Relaxed structures from a DFT study of RuO3 adsorbed on Ru(0001) precovered with 5.9 I per nm²

They can include metastable forms and reference structures, such as a clean host or a free molecule. Learned potentials proposed many of the starting structures, and made any amorphous part.

A slab (I6O3Ru65), relaxed in rev-vdW-DF2 with the first 32 atoms held:
74
Lattice="10.8425 0 0 -5.4212 9.3898 0 0 0 22.5" pbc="T T F"
Ru 0 1.565 6
Ru 2.711 1.565 6
Ru 5.421 1.565 6
Ru 8.132 1.565 6
Ru -1.355 3.912 6
Ru 1.355 3.912 6
Ru 4.066 3.912 6
Ru 6.777 3.912 6
Ru -2.711 6.26 6
Ru 0 6.26 6
Ru 2.711 6.26 6
Ru 5.421 6.26 6
Ru -4.066 8.607 6
Ru -1.355 8.607 6
Ru 1.355 8.607 6
Ru 4.066 8.607 6
Ru 1.355 0.783 8.138
Ru 4.066 0.783 8.138
Ru 6.777 0.783 8.138
Ru 9.487 0.783 8.138
Ru 0 3.13 8.138
Ru 2.711 3.13 8.138
Ru 5.421 3.13 8.138
Ru 8.132 3.13 8.138
Ru -1.355 5.477 8.138
Ru 1.355 5.477 8.138
Ru 4.066 5.477 8.138
Ru 6.777 5.477 8.138
Ru -2.711 7.825 8.138
Ru 0 7.825 8.138
Ru 2.711 7.825 8.138
Ru 5.421 7.825 8.138
Ru 0.007 1.579 10.269
Ru 2.724 1.56 10.26
Ru 5.421 1.554 10.261
Ru 8.132 1.583 10.258
Ru -1.357 3.916 10.261
Ru 1.341 3.918 10.275
Ru 4.068 3.914 10.256
Ru 6.794 3.902 10.277
Ru -0.014 6.24 10.29
Ru -2.687 6.258 10.297
Ru 2.705 6.258 10.263
Ru 5.429 6.262 10.264
Ru -4.049 8.6 10.279
Ru -1.358 8.601 10.285
Ru 1.361 8.592 10.265
Ru 4.069 8.597 10.258
Ru 1.377 0.794 12.306
Ru 6.773 0.764 12.288
Ru 9.486 0.759 12.281
Ru 2.704 3.137 12.293
Ru 5.41 3.139 12.304
Ru 4.072 5.476 12.308
Ru 6.759 5.472 12.309
Ru 0.007 7.828 12.318
Ru 2.742 7.822 12.326
Ru 5.41 7.843 12.315
Ru 4.07 0.787 12.386
Ru 8.021 3.037 12.4
Ru 0.068 3.073 12.388
Ru 1.393 5.494 12.356
Ru -1.355 5.566 12.44
Ru -2.732 7.823 12.398
O 0.1 2.883 14.421
O 7.886 2.858 14.413
Ru -1.423 3.822 14.356
I 5.434 4.67 14.545
O -1.373 5.618 14.457
I 2.63 1.767 14.553
I 4.151 8.777 14.571
I 0.351 9.258 14.6
I 1.794 5.696 14.983
I -3.135 7.733 15.08

A slab (I6O3Ru65), relaxed in rev-vdW-DF2 with the first 32 atoms held:
74
Lattice="10.8425 0 0 -5.4212 9.3898 0 0 0 22.5" pbc="T T F"
Ru 0 1.565 6
Ru 2.711 1.565 6
Ru 5.421 1.565 6
Ru 8.132 1.565 6
Ru -1.355 3.912 6
Ru 1.355 3.912 6
Ru 4.066 3.912 6
Ru 6.777 3.912 6
Ru -2.711 6.26 6
Ru 0 6.26 6
Ru 2.711 6.26 6
Ru 5.421 6.26 6
Ru -4.066 8.607 6
Ru -1.355 8.607 6
Ru 1.355 8.607 6
Ru 4.066 8.607 6
Ru 1.355 0.783 8.138
Ru 4.066 0.783 8.138
Ru 6.777 0.783 8.138
Ru 9.487 0.783 8.138
Ru 0 3.13 8.138
Ru 2.711 3.13 8.138
Ru 5.421 3.13 8.138
Ru 8.132 3.13 8.138
Ru -1.355 5.477 8.138
Ru 1.355 5.477 8.138
Ru 4.066 5.477 8.138
Ru 6.777 5.477 8.138
Ru -2.711 7.825 8.138
Ru 0 7.825 8.138
Ru 2.711 7.825 8.138
Ru 5.421 7.825 8.138
Ru 2.709 1.565 10.235
Ru -4.066 8.598 10.245
Ru 0.002 1.577 10.267
Ru 5.424 1.56 10.256
Ru 8.135 1.576 10.28
Ru -1.342 3.906 10.292
Ru 1.35 3.915 10.28
Ru 4.071 3.916 10.255
Ru 6.795 3.9 10.289
Ru -2.69 6.242 10.285
Ru -0.001 6.243 10.293
Ru 2.706 6.261 10.278
Ru 5.415 6.264 10.273
Ru -1.344 8.604 10.254
Ru 1.365 8.591 10.281
Ru 4.061 8.605 10.268
Ru 1.365 0.779 12.275
Ru 4.056 0.783 12.291
Ru 6.751 0.777 12.319
Ru 9.491 0.771 12.317
Ru 2.708 3.109 12.293
Ru 5.388 3.135 12.305
Ru 4.061 5.457 12.321
Ru 6.759 5.499 12.319
Ru -2.717 7.843 12.288
Ru -0.018 7.833 12.33
Ru 5.437 7.838 12.319
Ru 0.022 3.103 12.427
Ru 8.058 3.085 12.396
Ru -1.364 5.531 12.405
Ru 1.375 5.495 12.374
Ru 2.749 7.834 12.36
O 7.73 3.146 14.332
O -1.569 5.631 14.367
I 1.706 2.066 14.549
I 5.204 0.059 14.579
Ru -1.447 3.831 14.611
I -3.93 7.399 14.604
I 4.882 4.303 14.66
I 3.52 9.163 14.71
I 1.499 5.922 14.999
O -0.578 3.035 15.851

A slab (I6O3Ru65), relaxed in rev-vdW-DF2 with the first 32 atoms held:
74
Lattice="10.8425 0 0 -5.4212 9.3898 0 0 0 22.5" pbc="T T F"
Ru 0 1.565 6
Ru 2.711 1.565 6
Ru 5.421 1.565 6
Ru 8.132 1.565 6
Ru -1.355 3.912 6
Ru 1.355 3.912 6
Ru 4.066 3.912 6
Ru 6.777 3.912 6
Ru -2.711 6.26 6
Ru 0 6.26 6
Ru 2.711 6.26 6
Ru 5.421 6.26 6
Ru -4.066 8.607 6
Ru -1.355 8.607 6
Ru 1.355 8.607 6
Ru 4.066 8.607 6
Ru 1.355 0.783 8.138
Ru 4.066 0.783 8.138
Ru 6.777 0.783 8.138
Ru 9.487 0.783 8.138
Ru 0 3.13 8.138
Ru 2.711 3.13 8.138
Ru 5.421 3.13 8.138
Ru 8.132 3.13 8.138
Ru -1.355 5.477 8.138
Ru 1.355 5.477 8.138
Ru 4.066 5.477 8.138
Ru 6.777 5.477 8.138
Ru -2.711 7.825 8.138
Ru 0 7.825 8.138
Ru 2.711 7.825 8.138
Ru 5.421 7.825 8.138
Ru 5.419 6.257 10.249
Ru -4.053 8.61 10.236
Ru 8.133 1.549 10.281
Ru 0.01 1.56 10.274
Ru 2.71 1.563 10.253
Ru 5.434 1.56 10.278
Ru -1.344 3.902 10.275
Ru 1.347 3.907 10.257
Ru 4.073 3.913 10.264
Ru 6.772 3.904 10.264
Ru -2.707 6.254 10.259
Ru 0.005 6.272 10.279
Ru 2.726 6.258 10.275
Ru -1.345 8.603 10.265
Ru 1.347 8.61 10.307
Ru 4.062 8.623 10.274
Ru 1.373 0.779 12.338
Ru 4.055 0.772 12.302
Ru 2.714 3.136 12.299
Ru 5.397 3.138 12.332
Ru 8.112 3.137 12.311
Ru -1.375 5.476 12.325
Ru 1.364 5.482 12.297
Ru 4.092 5.484 12.343
Ru 6.775 5.474 12.3
Ru -2.733 7.824 12.293
Ru 2.744 7.831 12.334
Ru 5.445 7.827 12.283
Ru 6.773 0.793 12.407
Ru 9.473 0.781 12.373
Ru 0.018 3.195 12.372
Ru -0.02 7.802 12.424
O 0.077 3.312 14.35
O 9.558 0.772 14.358
Ru 0.342 1.53 14.601
I 7.99 4.687 14.565
I 4.368 7.146 14.585
I -1.888 8.807 14.575
I 3.961 3.35 14.655
I 0.772 6.353 14.719
I 6.806 0.897 15.074
O 1.431 0.894 15.755

A slab (I6O3Ru65), relaxed in rev-vdW-DF2 with the first 32 atoms held:
74
Lattice="10.8425 0 0 -5.4212 9.3898 0 0 0 22.5" pbc="T T F"
Ru 0 1.565 6
Ru 2.711 1.565 6
Ru 5.421 1.565 6
Ru 8.132 1.565 6
Ru -1.355 3.912 6
Ru 1.355 3.912 6
Ru 4.066 3.912 6
Ru 6.777 3.912 6
Ru -2.711 6.26 6
Ru 0 6.26 6
Ru 2.711 6.26 6
Ru 5.421 6.26 6
Ru -4.066 8.607 6
Ru -1.355 8.607 6
Ru 1.355 8.607 6
Ru 4.066 8.607 6
Ru 1.355 0.783 8.138
Ru 4.066 0.783 8.138
Ru 6.777 0.783 8.138
Ru 9.487 0.783 8.138
Ru 0 3.13 8.138
Ru 2.711 3.13 8.138
Ru 5.421 3.13 8.138
Ru 8.132 3.13 8.138
Ru -1.355 5.477 8.138
Ru 1.355 5.477 8.138
Ru 4.066 5.477 8.138
Ru 6.777 5.477 8.138
Ru -2.711 7.825 8.138
Ru 0 7.825 8.138
Ru 2.711 7.825 8.138
Ru 5.421 7.825 8.138
Ru 0.008 1.579 10.268
Ru 2.724 1.56 10.261
Ru 5.421 1.553 10.261
Ru 8.132 1.583 10.258
Ru -1.357 3.915 10.261
Ru 1.341 3.918 10.275
Ru 4.068 3.914 10.256
Ru 6.793 3.902 10.277
Ru -0.014 6.24 10.29
Ru -2.687 6.258 10.297
Ru 2.705 6.258 10.264
Ru 5.428 6.263 10.264
Ru -4.049 8.6 10.279
Ru -1.358 8.601 10.286
Ru 1.361 8.592 10.265
Ru 4.069 8.597 10.258
Ru 1.377 0.795 12.306
Ru 6.773 0.763 12.288
Ru 9.486 0.759 12.28
Ru 2.704 3.138 12.293
Ru 5.41 3.139 12.304
Ru 4.072 5.476 12.307
Ru 6.76 5.472 12.308
Ru 0.006 7.827 12.319
Ru 2.742 7.822 12.326
Ru 5.411 7.844 12.316
Ru 4.07 0.787 12.387
Ru 8.02 3.036 12.4
Ru 0.067 3.073 12.387
Ru 1.393 5.494 12.356
Ru -1.355 5.565 12.441
Ru -2.731 7.823 12.398
O 0.101 2.884 14.421
O 7.885 2.855 14.413
Ru -1.424 3.819 14.354
I 5.436 4.671 14.545
O -1.372 5.616 14.456
I 2.631 1.77 14.554
I 4.15 8.78 14.571
I 0.351 9.259 14.599
I 1.795 5.699 14.982
I -3.139 7.738 15.079
